Relaxed surfaces of BaVClO3 (Pnma)

Miller indices refer to the conventional cell with roughly a = 10.5 Å, b = 5.3 Å, c = 7.3 Å. A slab's termination, or an adsorbate's site, needn't be the most stable one. Unless it was free, the lattice is the bulk crystal's, which may come from another functional.

A (001) slab (8 Ba, 8 Cl, 24 O and 8 V atoms), relaxed in r2SCAN:
48
Lattice="5.2713 0 0 0 10.516 0 0 0 30.0436" pbc="T T F"
O 1.318 6.793 7.935
Cl 3.953 0.972 8.739
O 0.06 4.312 8.855
O 2.576 4.312 8.855
Ba 3.953 8.396 8.985
V 1.318 5.742 9.166
V 3.953 4.781 9.854
Ba 1.318 2.095 10.11
Cl 1.318 9.437 10.06
O 2.682 6.275 10.219
O 5.225 6.275 10.219
O 3.953 3.701 11.066
O 3.953 8.984 11.615
O 2.677 0.973 12.457
O 5.229 0.973 12.457
Ba 1.318 7.296 12.496
Cl 1.318 4.153 12.6
V 3.953 10.065 12.826
V 1.318 0.464 13.51
Cl 3.953 6.356 13.767
Ba 3.953 3.205 13.858
O 0.038 9.552 13.877
O 2.597 9.552 13.877
O 1.318 1.529 14.725
O 1.318 6.787 15.318
O 0.038 4.294 16.166
O 2.597 4.294 16.166
Ba 3.953 8.463 16.186
Cl 3.953 1.098 16.277
V 1.318 5.722 16.533
V 3.953 4.807 17.218
Cl 1.318 9.411 17.444
Ba 1.318 2.038 17.548
O 2.677 6.231 17.586
O 5.229 6.231 17.586
O 3.953 3.726 18.428
O 3.953 8.959 18.978
O 2.682 1.017 19.824
O 5.225 1.017 19.824
Ba 1.318 7.353 19.934
Cl 1.318 4.179 19.983
V 3.953 10.039 20.189
V 1.318 0.484 20.878
Ba 3.953 3.138 21.059
O 0.06 9.57 21.189
O 2.576 9.57 21.189
Cl 3.953 6.23 21.304
O 1.318 1.535 22.109

A (100) slab (4 Ba, 4 Cl, 12 O and 4 V atoms), relaxed in r2SCAN:
24
Lattice="5.2713 0 0 0 7.3866 0 0 0 25.1732" pbc="T T F"
Ba 1.318 2.948 8.248
O 1.318 5.733 8.534
Cl 3.953 4.16 8.694
O 0.005 0.758 9.009
O 2.631 0.758 9.009
V 1.318 6.973 9.552
V 3.953 0.397 10.304
O 0.016 6.655 10.903
O 2.62 6.655 10.903
Cl 1.318 3.217 11.175
O 3.953 1.606 11.383
Ba 3.953 4.459 12.021
Ba 1.318 0.766 13.152
O 1.318 5.299 13.79
Cl 3.953 6.91 13.998
O 2.651 2.962 14.27
O 5.256 2.962 14.27
V 1.318 4.091 14.869
V 3.953 3.28 15.621
O 2.641 4.451 16.164
O 5.266 4.451 16.164
Cl 1.318 0.466 16.48
O 3.953 2.04 16.639
Ba 3.953 6.641 16.925

A (301) slab (16 Ba, 16 Cl, 48 O and 16 V atoms), relaxed in r2SCAN:
96
Lattice="5.2713 0 0 0 24.5284 0 0 0 29.3731" pbc="T T F"
O 1.318 3.445 8.041
Cl 3.953 9.185 8.701
O 2.668 16.466 8.912
O 5.239 16.466 8.912
Cl 1.318 24.416 9.055
Cl 1.318 13.248 9.267
Ba 1.318 7.8 9.399
O 1.318 18.816 9.425
V 1.318 4.11 9.47
O 0.012 5.499 9.478
O 2.623 5.499 9.478
V 1.318 17.24 9.779
Ba 3.953 12.129 9.926
Ba 1.318 21.424 10.047
V 3.953 16.207 10.19
V 3.953 4.695 10.422
Cl 3.953 20.237 10.367
Ba 3.953 0.916 10.526
O 2.651 3.308 10.492
O 5.256 3.308 10.492
O 3.953 14.626 10.695
O 1.318 10.074 10.995
O 0.021 16.961 11.242
O 2.614 16.961 11.242
O 3.953 5.295 11.935
O 2.679 23.206 11.913
O 5.228 23.206 11.913
Cl 1.318 6.931 12.289
O 1.318 0.956 12.385
V 1.318 10.826 12.441
O 2.663 12.022 12.384
O 5.244 12.022 12.384
Ba 1.318 14.768 12.439
Cl 1.318 20.08 12.812
V 1.318 23.927 12.823
Ba 3.953 18.438 13.008
Ba 1.318 3.7 13.101
V 3.953 22.893 13.354
Cl 3.953 2.141 13.464
V 3.953 11.15 13.55
O 0.028 9.941 13.579
O 2.608 9.941 13.579
Ba 3.953 7.47 13.818
O 3.953 21.345 13.8
Cl 3.953 15.414 14.026
O 0.043 23.616 14.28
O 2.592 23.616 14.28
O 1.318 17.032 14.368
O 3.953 11.826 15.005
O 2.679 5.242 15.093
O 5.228 5.242 15.093
Cl 1.318 13.444 15.347
O 1.318 7.513 15.573
Ba 1.318 21.387 15.555
V 1.318 17.708 15.823
O 2.663 18.917 15.794
O 5.244 18.917 15.794
Cl 1.318 2.188 15.909
V 1.318 5.965 16.019
Ba 3.953 0.629 16.272
Ba 1.318 10.42 16.365
V 3.953 4.93 16.55
Cl 3.953 8.778 16.561
Ba 3.953 14.09 16.934
V 3.953 18.031 16.932
O 3.953 3.373 16.988
O 0.027 16.836 16.989
O 2.608 16.836 16.989
Cl 3.953 21.927 17.084
O 1.318 23.563 17.438
O 0.043 5.652 17.46
O 2.593 5.652 17.46
O 2.657 11.897 18.131
O 5.25 11.897 18.131
O 3.953 18.783 18.378
O 1.318 14.232 18.678
Ba 1.318 3.413 18.847
O 0.015 1.021 18.882
O 2.62 1.021 18.882
Cl 1.318 8.621 19.006
V 1.318 24.163 18.951
V 1.318 12.65 19.183
Ba 3.953 7.434 19.326
Ba 1.318 16.728 19.447
V 3.953 11.618 19.594
V 3.953 0.219 19.903
O 3.953 10.042 19.948
O 2.648 23.359 19.895
O 5.259 23.359 19.895
Ba 3.953 21.058 19.975
Cl 3.953 15.609 20.106
Cl 3.953 4.442 20.318
O 0.032 12.392 20.461
O 2.603 12.392 20.461
Cl 1.318 19.673 20.672
O 3.953 0.884 21.332

A (102) slab (12 Ba, 12 Cl, 36 O and 12 V atoms), relaxed in r2SCAN with the first 32 atoms held:
72
Lattice="5.2713 0 0 0 22.2915 0 0 0 28.4037" pbc="T T F"
V 3.953 19.472 12.031
O 3.953 1.729 12.292
O 2.674 4.366 12.305
O 5.233 4.366 12.305
Cl 3.953 15.669 12.399
Ba 3.953 6.929 12.903
O 1.318 10.75 13.038
V 3.953 3.128 13.098
Ba 3.953 12.638 13.291
Ba 1.318 16.996 13.282
V 1.318 4.215 13.475
O 3.953 18.884 13.534
Ba 1.318 0.414 13.669
Cl 1.318 13.965 14.173
O 0.039 2.977 14.268
O 2.597 2.977 14.268
O 1.318 5.614 14.281
V 1.318 10.162 14.542
O 0.039 8.701 14.697
O 2.597 8.701 14.697
Cl 1.318 19.782 14.869
Cl 3.953 22.222 15.188
O 2.674 11.012 15.36
O 5.233 11.012 15.36
V 3.953 9.55 15.515
O 3.953 14.099 15.776
O 2.674 16.735 15.789
O 5.233 16.735 15.789
Cl 3.953 5.748 15.884
Ba 3.953 19.298 16.387
O 1.318 0.828 16.523
V 3.953 15.498 16.582
Cl 1.318 17.581 8.085
O 3.953 11.592 8.824
O 2.697 14.243 8.91
O 5.21 14.243 8.91
Ba 3.953 16.71 9.364
O 1.318 20.696 9.54
V 3.953 12.986 9.651
V 1.318 14.114 10.012
Ba 3.953 0.278 10.096
Ba 1.318 10.433 10.343
Cl 1.318 1.655 10.4
O 0.044 12.816 10.825
O 2.592 12.816 10.825
O 1.318 15.503 10.84
V 1.318 20.075 11.02
Cl 1.318 7.479 11.235
O 0.026 18.646 11.184
O 2.61 18.646 11.184
Cl 3.953 9.823 11.718
O 2.674 20.951 11.859
O 5.233 20.951 11.859
Ba 1.318 7.022 16.569
Ba 3.953 2.691 16.827
O 3.953 8.92 16.996
V 1.318 16.575 16.959
Ba 1.318 12.891 17.232
O 0.068 15.34 17.7
O 2.567 15.34 17.7
Cl 1.318 4.206 17.773
O 1.318 17.996 17.784
V 1.318 0.265 18.038
O 0.043 21.037 18.206
O 2.593 21.037 18.206
Cl 3.953 11.996 18.505
O 2.696 1.065 18.802
O 5.211 1.065 18.802
V 3.953 21.919 19.015
Cl 3.953 18.054 19.674
Ba 1.318 19.443 19.96
O 3.953 21.377 20.535
